Relaxed point defects in ZnK2Te2 (Ibam)

Each is one defect in a periodic cell, named by the atoms that it adds and removes. Nearby atoms may have rearranged, and its site needn't be the most stable one. Unless it was free, the lattice is the bulk crystal's, which may come from another functional.

Cu in place of one Zn atom (CuK20Te20Zn9, charge +2, atomic moments summing to 0.7 μB), relaxed in r2SCAN:
50
Lattice="3.6465 -7.0473 10.4181 3.6465 7.0473 10.4181 -10.9395 -7.0473 3.4727" pbc="T T T"
Cu -0.006 0.027 1.748
K -5.945 -5.047 3.478
K -2.346 -2.004 3.499
Zn -0.003 -0.011 5.31
Te -9.624 -8.473 6.925
Te -5.067 -5.563 6.947
K -1.341 -5.06 6.948
K -4.988 -2.002 6.927
K -8.6 -5.038 6.977
K 2.322 -1.998 6.987
Te -1.413 -1.504 6.987
Te 1.428 1.494 6.981
Zn -3.659 -7.078 8.67
Zn 0.006 0.003 8.715
Te -5.052 -8.557 10.428
Te -2.244 -5.565 10.406
K -5.947 -5.06 10.413
K 1.301 -5.043 10.387
K -2.307 -2.005 10.43
Te -5.867 -1.501 10.377
Te 1.422 -1.505 10.436
Te -1.398 1.511 10.434
K 2.33 1.98 10.434
Te 2.353 5.626 10.444
Zn -3.648 -7.039 12.158
Zn 0.001 -0.003 12.15
Te -5.982 -12.669 13.905
K -5.963 -9.027 13.886
Te -2.236 -8.545 13.88
Te 2.312 -5.617 13.89
Te -5.064 -5.541 13.883
K -1.341 -5.042 13.882
K -4.944 -2 13.862
K 2.318 -1.975 13.896
Te -1.394 -1.49 13.9
Te 1.407 1.504 13.885
Zn -3.651 -7.049 15.604
Zn 0.012 0.017 15.639
Te -5.058 -8.551 17.333
Te -2.257 -5.541 17.339
K -5.974 -5.073 17.339
K 4.98 -2.004 17.312
Te 5.863 1.497 17.324
K 1.326 -5.06 17.394
K -2.313 -1.997 17.358
Te 1.417 -1.506 17.354
Zn -3.647 -7.049 19.068
K -1.321 -5.057 20.799
K 2.306 -1.992 20.838
Zn -3.642 -7.055 22.459

Cu in place of one Zn atom (CuK48Te48Zn23, charge -1), relaxed in r2SCAN:
120
Lattice="10.9395 -7.0473 -10.4181 -10.9395 -7.0473 -10.4181 7.293 14.0947 -6.9454" pbc="T T T"
Cu 7.296 0.008 -26.04
K 5.064 -1.928 -24.39
K 9.524 1.929 -24.394
Te 5.877 1.522 -24.288
Zn 3.65 -7.044 -22.575
Zn 7.3 -0.005 -22.63
K 2.328 -1.979 -20.852
K 5.004 1.981 -20.891
K 12.262 1.978 -20.852
K 1.343 -9.075 -20.844
Te 2.223 -5.548 -20.84
K 5.96 -5.037 -20.843
Te 5.872 -1.506 -20.833
Te 1.407 1.506 -20.833
Te 8.716 1.503 -20.83
Zn 3.641 -7.044 -19.099
Zn -0.001 0.004 -19.097
Zn 7.298 -0.008 -19.124
K -1.339 -9.077 -17.364
Te 2.24 -8.559 -17.37
Te -2.224 -5.552 -17.37
Te 5.06 -5.541 -17.361
K 1.336 -5.063 -17.365
K -2.312 -1.984 -17.359
K 4.989 -1.987 -17.383
Te 1.414 -1.506 -17.361
Te 8.713 -1.511 -17.368
Te -1.407 1.507 -17.355
Te 5.883 1.5 -17.366
Te 13.171 1.496 -17.375
K 2.313 1.991 -17.366
K 9.597 1.986 -17.384
K 5.952 5.052 -17.367
K 13.296 5.069 -17.364
Te 2.233 5.548 -17.361
Te 9.521 5.538 -17.364
Te 16.814 5.525 -17.382
K 8.633 -5.061 -17.347
K -1.42 5.121 -17.284
Zn -3.641 -7.056 -15.63
Zn 3.649 -7.061 -15.63
Zn -0.007 0.002 -15.621
Zn 7.301 -0.007 -15.637
Zn 3.647 7.049 -15.629
Zn 10.943 7.046 -15.628
K 1.34 -9.058 -13.902
K -5.973 -9.027 -13.874
Te 5.051 -8.557 -13.887
Te -2.232 -8.547 -13.889
Te -5.053 -5.542 -13.897
Te 2.229 -5.548 -13.896
Te 9.515 -5.545 -13.902
K -1.335 -5.061 -13.891
K 5.973 -5.069 -13.877
K -4.988 -1.987 -13.889
K 2.311 -1.995 -13.89
K 9.602 -2.01 -13.891
Te -1.423 -1.5 -13.881
Te 5.881 -1.506 -13.897
Te 13.171 -1.499 -13.892
Te -5.887 1.51 -13.895
Te 1.421 1.497 -13.884
Te 8.717 1.499 -13.897
K -2.309 2.029 -13.881
K 4.989 1.99 -13.899
K 12.285 1.999 -13.897
K 1.291 5.072 -13.889
K 8.63 5.059 -13.893
Te -2.225 5.523 -13.874
Te 5.064 5.539 -13.893
Te 12.35 5.55 -13.887
Te 2.234 8.55 -13.894
Te 9.52 8.553 -13.892
K 5.953 9.038 -13.888
K 13.297 9.021 -13.889
Zn -3.649 -7.045 -12.151
Zn 3.644 -7.049 -12.15
Zn 7.302 -0.004 -12.16
Zn 3.642 7.047 -12.157
Zn 10.933 7.056 -12.154
Zn -0.002 0.003 -12.148
K -1.35 5.065 -10.471
Te -9.524 -5.523 -10.439
Te -2.229 -5.536 -10.418
Te 5.06 -5.547 -10.417
K -6.003 -5.068 -10.424
K 1.339 -5.057 -10.417
K -2.307 -1.988 -10.407
K 4.986 -1.995 -10.42
Te -5.872 -1.491 -10.416
Te 1.415 -1.505 -10.408
Te 8.699 -1.509 -10.421
Te -1.413 1.501 -10.407
Te 5.876 1.502 -10.424
K 2.306 1.985 -10.408
K 9.604 1.984 -10.423
K 5.958 5.056 -10.42
Te 2.24 5.534 -10.418
Te 9.521 5.546 -10.415
Te 5.061 8.545 -10.421
K 8.63 9.058 -10.406
K 8.711 -5.12 -10.336
Zn -0.007 0.001 -8.665
Zn 7.292 -0.007 -8.684
Zn 3.655 7.04 -8.685
K -4.983 -1.992 -6.941
K 2.303 -1.99 -6.924
Te -1.418 -1.511 -6.937
Te 5.876 -1.503 -6.947
Te 1.417 1.5 -6.937
K 4.977 1.987 -6.941
K 1.33 5.052 -6.948
Te 5.073 5.549 -6.94
K 5.95 9.077 -6.95
Zn -0.001 -0.008 -5.185
Zn 3.643 7.051 -5.21
Te 1.421 -1.506 -3.474
K -2.294 -1.985 -3.416
K 2.292 1.981 -3.419
Zn -0.006 0.001 -1.682

Cu in place of one Zn atom (CuK48Te48Zn23, charge +1, atomic moments summing to 1.3 μB), relaxed in r2SCAN:
120
Lattice="10.9395 -7.0473 -10.4181 -10.9395 -7.0473 -10.4181 7.293 14.0947 -6.9454" pbc="T T T"
Cu 7.28 0 -26.045
K 4.963 -2.014 -24.273
Te 5.954 1.429 -24.316
K 9.623 2.016 -24.276
Zn 3.648 -7.047 -22.573
Zn 7.304 0.004 -22.474
K 1.342 -9.024 -20.839
Te 2.232 -5.545 -20.84
K 5.953 -5.073 -20.829
K 2.301 -1.995 -20.829
Te 5.883 -1.505 -20.806
Te 1.418 1.505 -20.836
Te 8.716 1.51 -20.799
K 4.968 1.988 -20.78
K 12.285 1.99 -20.821
Zn 3.633 -7.044 -19.099
Zn 0.006 -0.011 -19.103
Zn 7.292 0.01 -19.051
K -1.342 -9.022 -17.358
Te 2.222 -8.554 -17.362
Te -2.233 -5.55 -17.351
Te 5.052 -5.549 -17.362
K 1.329 -5.056 -17.36
K 8.617 -5.058 -17.394
K -2.319 -1.996 -17.363
Te 1.407 -1.496 -17.354
Te -1.424 1.503 -17.368
Te 13.196 1.515 -17.36
K 2.306 1.988 -17.357
K -1.317 5.029 -17.399
K 5.962 5.063 -17.355
K 13.234 5.056 -17.364
Te 9.539 5.538 -17.355
Te 2.211 5.553 -17.356
Te 16.891 5.62 -17.357
K 4.972 -1.99 -17.328
Te 8.704 -1.504 -17.34
Te 5.871 1.507 -17.339
K 9.619 1.984 -17.324
Zn -3.64 -7.064 -15.623
Zn 3.652 -7.063 -15.623
Zn -0.012 0.008 -15.622
Zn 7.281 0.002 -15.601
Zn 10.951 7.046 -15.63
Zn 3.64 7.052 -15.626
K -5.95 -9.043 -13.897
K 1.331 -9.023 -13.877
Te -2.235 -8.561 -13.878
Te 5.065 -8.561 -13.885
Te -5.07 -5.558 -13.892
Te 2.243 -5.55 -13.886
Te 9.526 -5.54 -13.923
K -1.327 -5.056 -13.888
K 5.946 -5.058 -13.899
K -4.981 -1.998 -13.889
K 2.308 -1.992 -13.892
K 9.607 -1.973 -13.884
Te -1.423 -1.494 -13.891
Te 5.878 -1.51 -13.875
Te 13.175 -1.504 -13.89
Te -5.87 1.502 -13.89
Te 1.392 1.53 -13.893
Te 8.706 1.505 -13.878
K -2.311 1.978 -13.892
K 4.976 1.992 -13.873
K 12.277 1.99 -13.886
K 1.354 5.066 -13.885
K 8.622 5.062 -13.89
Te -2.301 5.627 -13.907
Te 5.046 5.552 -13.888
Te 12.373 5.557 -13.889
Te 2.214 8.554 -13.892
Te 9.539 8.555 -13.901
K 5.967 9.037 -13.898
K 13.238 9.033 -13.889
Zn 3.65 -7.051 -12.152
Zn -0.002 0.008 -12.161
Zn 3.638 7.064 -12.153
Zn 10.94 7.06 -12.155
Zn -3.658 -7.048 -12.15
Zn 7.297 -0.003 -12.149
K 8.615 -5.03 -10.451
Te -9.596 -5.628 -10.403
Te 5.084 -5.555 -10.419
Te -2.248 -5.539 -10.417
K -5.942 -5.057 -10.421
K 1.333 -5.058 -10.421
K -2.32 -1.982 -10.43
K 4.982 -1.987 -10.417
Te -5.902 -1.518 -10.417
Te 1.412 -1.497 -10.433
Te 8.718 -1.504 -10.407
Te -1.42 1.519 -10.433
Te 5.885 1.498 -10.412
K 2.319 1.993 -10.432
K 9.609 1.995 -10.412
K -1.324 5.057 -10.358
K 5.963 5.055 -10.422
Te 9.531 5.548 -10.427
Te 2.23 5.551 -10.421
Te 5.062 8.558 -10.417
K 8.63 9.024 -10.425
Zn 0.004 0.012 -8.706
Zn 7.294 0.006 -8.673
Zn 3.657 7.042 -8.682
K -4.982 -1.982 -6.954
K 2.322 -1.985 -6.981
Te -1.417 -1.501 -6.976
Te 1.416 1.511 -6.968
Te 5.899 -1.526 -6.945
K 4.985 1.986 -6.947
K 1.337 5.061 -6.945
Te 5.063 5.541 -6.948
K 5.953 9.021 -6.945
Zn -0.002 -0.001 -5.262
Zn 3.657 7.043 -5.21
K -2.324 -1.987 -3.532
Te 1.419 -1.506 -3.511
K 2.321 1.994 -3.533
Zn 0.007 -0.001 -1.837

Cu in place of one Zn atom (CuK48Te48Zn23, atomic moments summing to 0.7 μB), relaxed in r2SCAN:
120
Lattice="10.9395 -7.0473 -10.4181 -10.9395 -7.0473 -10.4181 7.293 14.0947 -6.9454" pbc="T T T"
Cu 7.296 -0.006 -26.052
K 4.993 -1.956 -24.328
Te 5.983 1.521 -24.328
K 9.591 1.953 -24.316
Zn 3.646 -7.042 -22.576
Zn 7.286 -0.001 -22.555
K 1.335 -9.032 -20.835
Te 2.233 -5.545 -20.833
K 5.953 -5.051 -20.843
K 2.309 -1.99 -20.842
Te 5.858 -1.499 -20.834
Te 1.429 1.51 -20.84
Te 8.721 1.484 -20.826
K 5.003 1.994 -20.846
K 12.274 1.985 -20.832
Zn 3.636 -7.047 -19.091
Zn 0.017 -0.001 -19.103
Zn 7.293 -0.022 -19.098
K -1.335 -9.035 -17.368
Te 2.242 -8.569 -17.358
Te -2.237 -5.55 -17.358
Te 5.062 -5.547 -17.36
K 1.339 -5.067 -17.358
K 8.625 -5.069 -17.357
K -2.309 -1.983 -17.362
K 4.977 -1.991 -17.354
Te 1.418 -1.505 -17.359
Te 8.696 -1.523 -17.362
Te -1.403 1.511 -17.371
Te 5.886 1.499 -17.367
Te 13.182 1.509 -17.37
K 2.313 1.995 -17.364
K 9.614 1.974 -17.363
K 5.954 5.06 -17.36
K 13.301 5.057 -17.362
Te 9.545 5.533 -17.36
Te 16.913 5.51 -17.353
Te 2.207 5.552 -17.359
K -1.346 5.087 -17.344
Zn -3.643 -7.065 -15.625
Zn 3.66 -7.071 -15.626
Zn -0.006 0.005 -15.627
Zn 7.288 -0.004 -15.623
Zn 10.959 7.046 -15.632
Zn 3.633 7.051 -15.629
K 1.343 -9.054 -13.891
K -5.956 -9.043 -13.884
Te -2.239 -8.556 -13.877
Te 5.082 -8.565 -13.888
Te -5.072 -5.551 -13.891
Te 2.252 -5.558 -13.883
Te 9.521 -5.564 -13.894
K -1.334 -5.063 -13.889
K 5.965 -5.069 -13.89
K -4.99 -1.992 -13.889
K 2.311 -1.989 -13.89
K 9.598 -2.011 -13.882
Te -1.416 -1.498 -13.89
Te 5.881 -1.512 -13.887
Te 13.167 -1.503 -13.89
Te -5.892 1.516 -13.894
Te 1.403 1.521 -13.891
Te 8.714 1.497 -13.893
K -2.318 1.989 -13.892
K 4.977 1.987 -13.892
K 12.282 2.001 -13.895
K 1.293 5.067 -13.889
K 8.63 5.064 -13.894
Te -2.335 5.521 -13.903
Te 5.036 5.543 -13.894
Te 12.374 5.558 -13.89
Te 2.203 8.544 -13.889
Te 9.54 8.56 -13.905
K 5.954 9.028 -13.892
K 13.293 9.035 -13.897
Zn 3.664 -7.062 -12.151
Zn 0.001 0.007 -12.157
Zn 7.302 -0.004 -12.156
Zn 3.624 7.047 -12.153
Zn 10.943 7.071 -12.157
Zn -3.662 -7.043 -12.149
Te 5.089 -5.554 -10.419
Te -9.617 -5.523 -10.406
Te -2.251 -5.537 -10.412
K -6.002 -5.058 -10.419
K 1.343 -5.061 -10.421
K 8.642 -5.094 -10.412
K -2.317 -1.979 -10.419
K 4.985 -1.995 -10.422
Te -5.896 -1.507 -10.418
Te 1.413 -1.493 -10.417
Te 8.698 -1.514 -10.411
Te -1.416 1.512 -10.418
Te 5.879 1.503 -10.421
K 2.315 1.99 -10.42
K 9.604 1.985 -10.419
K -1.352 5.047 -10.429
K 5.957 5.062 -10.42
Te 2.215 5.537 -10.419
Te 9.54 5.553 -10.428
Te 5.05 8.547 -10.427
K 8.635 9.048 -10.408
Zn -0.007 0.014 -8.679
Zn 7.282 0 -8.678
Zn 3.649 7.033 -8.687
K 2.317 -1.982 -6.951
K -4.978 -1.997 -6.945
Te -1.404 -1.514 -6.945
Te 5.883 -1.519 -6.944
Te 1.408 1.507 -6.936
K 4.977 1.983 -6.939
K 1.326 5.062 -6.948
Te 5.053 5.543 -6.944
K 5.953 9.031 -6.949
Zn 0.009 -0.018 -5.209
Zn 3.639 7.05 -5.206
K -2.291 -2.004 -3.453
Te 1.438 -1.499 -3.472
K 2.289 1.998 -3.462
Zn 0.01 -0.014 -1.746
